Relaxed point defects in Ta3Ge (I-4)

Each is one defect in a periodic cell, named by the atoms that it adds and removes. Nearby atoms may have rearranged, and its site needn't be the most stable one. Unless it was free, the lattice is the bulk crystal's, which may come from another functional.

One interstitial Cu atom (CuGe16Ta48), relaxed in r2SCAN with the lattice free:
65
Lattice="-0.0205 0.0139 10.3332 -0.098 -10.464 -0.0138 10.3592 0.0983 -0.0205" pbc="T T T"
Ta 2.167 -7.215 0.03
Ta 8.113 -3.192 0.02
Ta 9.444 -6.174 0.079
Ta 0.843 -4.222 0.083
Ta 0.073 -8.965 1.23
Ge 5.45 -3.003 1.205
Ta 10.192 -1.437 1.25
Ge 4.877 -7.389 1.252
Ta 6.627 -5.338 1.308
Ta 3.676 -5.061 1.328
Ge 2.174 -0.275 1.347
Ge 8.126 -10.118 1.384
Ta 0.934 -6.159 2.437
Ta 8.311 -7.381 2.525
Ta 9.309 -4.255 2.456
Ta 1.978 -2.99 2.457
Ta 2.878 -8.454 2.61
Ta 7.413 -1.96 2.613
Ta 6.011 -9.371 2.695
Ta 4.353 -0.959 2.65
Ge 0.216 -8.295 3.795
Ta 4.99 -6.642 3.848
Ta 5.118 -3.598 3.825
Ge 10.19 -2.145 3.827
Ta 8.861 -10.255 3.933
Ge 7.257 -5.326 3.889
Ge 2.897 -5.042 3.877
Ta 1.559 -0.153 3.922
Ta 4.241 -9.245 5.004
Ta 6.556 -0.685 5.03
Ta 7.1 -8.09 5.121
Ta 2.474 -2.647 5.117
Ta 2.14 -7.23 5.227
Ta 0.67 -4.432 5.244
Ta 8.139 -3.182 5.197
Ta 9.355 -6.239 5.252
Cu 4.219 -1.163 5.262
Ta 0.139 -8.956 6.414
Ge 5.381 -2.93 6.371
Ta 10.179 -1.405 6.382
Ge 4.9 -7.259 6.476
Ta 6.618 -5.254 6.485
Ta 3.56 -5.009 6.469
Ge 2.218 -0.296 6.513
Ge 8.189 -9.986 6.596
Ta 9.28 -4.26 7.649
Ta 8.304 -7.377 7.707
Ta 0.953 -6.133 7.692
Ta 2.906 -8.454 7.776
Ta 1.908 -3.001 7.777
Ta 7.417 -1.875 7.766
Ta 5.985 -9.342 7.854
Ta 4.335 -0.927 7.981
Ta 5.263 -3.645 8.938
Ge 0.19 -8.291 8.977
Ge 10.046 -2.089 8.963
Ta 1.502 -0.165 9.05
Ta 8.793 -10.227 9.138
Ta 4.965 -6.683 9.056
Ge 7.273 -5.413 9.088
Ge 2.977 -4.951 9.108
Ta 4.078 -9.517 10.241
Ta 6.22 -0.81 10.248
Ta 7.099 -8.136 10.283
Ta 3.222 -2.197 10.273
